Relaxed structures: Fd-3m Si(111) on I41/a CaMoO4(101)

5 cells of Si(111) on 2 of CaMoO4(101), with [1-21] along [11-1]; the film is strained by +4.3% and −2.6% in the plane and −0.3% along its normal. The learned potential PET-MAD placed the film on the substrate, for up to three pairs of terminations. DFT then relaxed up to 6 Å on each side of the interface, with the rest of the substrate held and the rest of the film rigid, and the same atoms of each slab alone.

The interface (Ca16H5Mo16O64Si80), relaxed in r2SCAN+rVV10:
181
Lattice="-2.6046 6.2236 0 -7.8138 -6.2236 0 0 0 57.6" pbc="T T F"
O -6.285 -0.544 6.733
O -1.076 -0.544 6.733
O -4.59 -2.791 7.138
O -1.985 3.433 7.138
Ca -7.762 1.229 7.16
Ca -2.553 1.229 7.16
O -7.112 -3.712 7.65
O -4.507 2.511 7.65
Mo -5.248 -1.352 7.902
Mo -2.643 4.871 7.902
O -9.064 -0.278 8.241
O -3.855 -0.278 8.241
O -6.457 1.038 8.986
O -1.248 1.038 8.986
Mo -7.802 -3.948 9.242
Mo -5.198 2.276 9.242
O -6.082 -1.74 9.444
O -3.478 4.484 9.444
O -8.637 -2.554 9.966
O -3.428 -2.554 9.966
O -6.493 -4.505 10.313
O -3.889 1.719 10.313
Ca -7.822 -0.345 10.401
Ca -2.613 -0.345 10.401
Ca -5.214 -2.868 11.556
O -6.466 1.324 11.645
O -1.257 1.324 11.645
Ca -2.609 3.356 11.556
O -9.619 -0.634 12.02
O -4.41 -0.634 12.02
O -7.015 -1.442 12.393
O -4.41 4.781 12.393
Mo -7.814 -5.45 12.761
Mo -5.209 0.773 12.761
O -6.552 -4.237 13.082
O -3.947 1.987 13.082
O -9.076 -3.007 13.623
O -3.866 -3.007 13.623
Mo -7.814 -1.793 13.944
Mo -2.605 -1.793 13.944
O -6.008 0.422 14.313
O -0.799 0.422 14.313
O -8.613 -0.386 14.685
O -3.404 -0.386 14.685
O -6.552 -2.338 15.075
Ca -7.814 1.863 15.127
Ca -2.605 1.864 15.127
O -3.947 3.886 15.075
Ca -5.209 -0.703 16.31
Ca -2.605 5.52 16.31
O -9.076 -2.725 16.362
O -3.866 -2.725 16.362
O -7.015 -4.677 16.752
O -4.41 1.546 16.752
O -7.015 0.738 17.124
O -1.805 0.738 17.124
Mo -7.814 -3.27 17.492
Mo -5.209 2.954 17.492
O -6.552 -2.057 17.813
O -3.947 4.167 17.813
O -9.076 -0.827 18.355
O -3.866 -0.827 18.355
Mo -7.814 0.387 18.675
Mo -2.605 0.387 18.675
O -8.613 -3.621 19.044
O -6.008 2.603 19.044
O -6.008 -4.43 19.416
O -3.404 1.794 19.416
O -1.367 -0.172 19.818
O -6.551 -0.144 19.81
Ca -5.201 -2.184 19.854
Ca -2.592 4.025 19.863
Ca -7.824 -4.736 21.05
Ca -5.187 1.478 21.043
O -9.068 -0.507 21.054
O -3.927 -0.515 21.135
O -7.026 -2.469 21.38
O -4.39 3.668 21.426
O -4.362 -3.4 21.911
O -1.834 2.827 21.871
Mo -2.575 -1.133 22.143
Mo -7.83 -1.104 22.175
O -1.217 -0.037 22.491
O -6.658 0.19 22.627
O -6.488 -4.827 23.22
O -3.898 1.58 23.307
Mo -5.152 -3.692 23.477
Mo -2.497 2.654 23.529
O -8.779 -1.594 23.584
O -3.263 -1.511 23.695
O -5.931 -2.219 23.926
Ca -5.172 -0.082 24.386
O -1.367 1.731 24.428
Ca -2.586 6.128 24.442
O -6.685 2.077 24.972
O -3.087 3.853 24.958
Si -7.099 -1.156 26.626
Si -3.469 0.06 26.727
Si -6.611 2.423 26.687
Si -2.98 3.767 26.681
Si -7.63 -4.902 27.032
Si -2.614 -2.018 27.407
Si -6.203 -3.175 27.462
Si -9.289 -0.784 27.484
Si -2.079 1.714 27.527
Si -5.678 0.426 27.593
Si -6.203 -3.245 29.84
Si -2.589 -2.036 29.799
Si -9.364 -0.778 29.855
Si -5.707 0.493 29.919
Si -2.074 1.745 29.881
Si -8.426 -2.819 30.619
Si -4.787 -1.567 30.624
Si -1.175 -0.334 30.596
Si -7.938 0.918 30.619
Si -4.283 2.18 30.645
Si -8.436 -2.801 32.978
Si -4.789 -1.556 32.978
Si -1.143 -0.311 32.978
Si -7.915 0.933 32.978
Si -4.268 2.178 32.978
Si -7.535 -4.854 33.75
Si -7.014 -1.119 33.75
Si -3.368 0.125 33.75
Si -6.493 2.615 33.75
Si -2.847 3.86 33.75
Si -7.567 -4.875 36.104
Si -7.046 -1.141 36.104
Si -3.4 0.103 36.104
Si -6.526 2.593 36.104
Si -2.879 3.838 36.104
Si -6.146 -3.194 36.876
Si -2.499 -1.949 36.876
Si -9.271 -0.704 36.876
Si -5.625 0.54 36.876
Si -1.978 1.785 36.876
Si -6.178 -3.216 39.23
Si -2.532 -1.971 39.23
Si -9.304 -0.726 39.23
Si -5.657 0.518 39.23
Si -2.011 1.763 39.23
Si -8.403 -2.779 40.001
Si -4.757 -1.534 40.001
Si -1.11 -0.289 40.001
Si -7.882 0.955 40.001
Si -4.236 2.2 40.001
Si -8.436 -2.801 42.356
Si -4.789 -1.556 42.356
Si -1.143 -0.311 42.356
Si -7.915 0.933 42.356
Si -4.268 2.178 42.356
Si -7.535 -4.854 43.127
Si -7.014 -1.119 43.127
Si -3.368 0.125 43.127
Si -6.493 2.615 43.127
Si -2.847 3.86 43.127
Si -7.528 -4.847 45.475
Si -7.007 -1.113 45.475
Si -3.361 0.132 45.475
Si -6.486 2.621 45.475
Si -2.84 3.866 45.475
Si -6.101 -3.163 46.243
Si -2.455 -1.918 46.243
Si -9.226 -0.673 46.243
Si -5.58 0.571 46.243
Si -1.934 1.816 46.243
Si -6.1 -3.16 48.594
Si -2.454 -1.915 48.594
Si -9.226 -0.671 48.594
Si -5.579 0.574 48.594
Si -1.933 1.819 48.594
Si -8.319 -2.721 49.333
Si -4.672 -1.477 49.333
Si -1.026 -0.232 49.333
Si -7.798 1.013 49.333
Si -4.152 2.258 49.333
H -8.309 -2.711 50.829
H -4.663 -1.466 50.829
H -1.017 -0.221 50.829
H -7.789 1.024 50.829
H -4.142 2.268 50.829

The strained slab of Fd-3m Si(111) alone (H5Si80), relaxed in r2SCAN+rVV10:
85
Lattice="-2.6046 6.2236 0 -7.8138 -6.2236 0 0 0 38.4" pbc="T T F"
Si -7.716 -4.995 7.246
Si -7.195 -1.261 7.248
Si -3.549 -0.016 7.246
Si -6.674 2.474 7.246
Si -3.028 3.718 7.247
Si -6.284 -3.309 7.835
Si -2.638 -2.063 7.835
Si -9.41 -0.818 7.835
Si -5.763 0.426 7.834
Si -2.117 1.671 7.834
Si -6.216 -3.263 10.213
Si -2.569 -2.018 10.213
Si -9.342 -0.773 10.213
Si -5.695 0.472 10.213
Si -2.049 1.717 10.213
Si -8.434 -2.822 10.97
Si -4.788 -1.577 10.97
Si -1.141 -0.332 10.97
Si -7.913 0.912 10.97
Si -4.267 2.157 10.97
Si -8.439 -2.822 13.334
Si -4.793 -1.578 13.334
Si -1.146 -0.333 13.334
Si -7.918 0.912 13.334
Si -4.272 2.156 13.334
Si -7.539 -4.875 14.105
Si -7.018 -1.141 14.105
Si -3.371 0.104 14.105
Si -6.497 2.593 14.105
Si -2.85 3.838 14.105
Si -7.571 -4.897 16.459
Si -7.05 -1.163 16.459
Si -3.404 0.082 16.459
Si -6.529 2.571 16.459
Si -2.883 3.816 16.459
Si -6.15 -3.216 17.23
Si -2.503 -1.971 17.23
Si -9.275 -0.726 17.23
Si -5.629 0.519 17.23
Si -1.982 1.763 17.23
Si -6.182 -3.237 19.585
Si -2.536 -1.993 19.585
Si -9.308 -0.748 19.585
Si -5.661 0.497 19.585
Si -2.015 1.742 19.585
Si -8.407 -2.801 20.356
Si -4.76 -1.556 20.356
Si -1.114 -0.311 20.356
Si -7.886 0.934 20.356
Si -4.24 2.178 20.356
Si -8.439 -2.822 22.711
Si -4.793 -1.578 22.711
Si -1.146 -0.333 22.711
Si -7.918 0.912 22.711
Si -4.272 2.156 22.711
Si -7.539 -4.875 23.482
Si -7.018 -1.141 23.482
Si -3.371 0.104 23.482
Si -6.497 2.593 23.482
Si -2.85 3.838 23.482
Si -7.532 -4.869 25.831
Si -7.011 -1.134 25.831
Si -3.364 0.11 25.831
Si -6.49 2.6 25.831
Si -2.843 3.844 25.831
Si -6.105 -3.184 26.598
Si -2.458 -1.94 26.598
Si -9.23 -0.695 26.598
Si -5.584 0.55 26.598
Si -1.937 1.795 26.598
Si -6.104 -3.182 28.949
Si -2.458 -1.937 28.949
Si -9.229 -0.692 28.949
Si -5.583 0.553 28.949
Si -1.936 1.797 28.949
Si -8.323 -2.743 29.688
Si -4.676 -1.498 29.688
Si -1.03 -0.254 29.688
Si -7.802 0.991 29.688
Si -4.155 2.236 29.688
H -8.313 -2.732 31.184
H -4.667 -1.487 31.184
H -1.02 -0.243 31.184
H -7.792 1.002 31.184
H -4.146 2.247 31.184
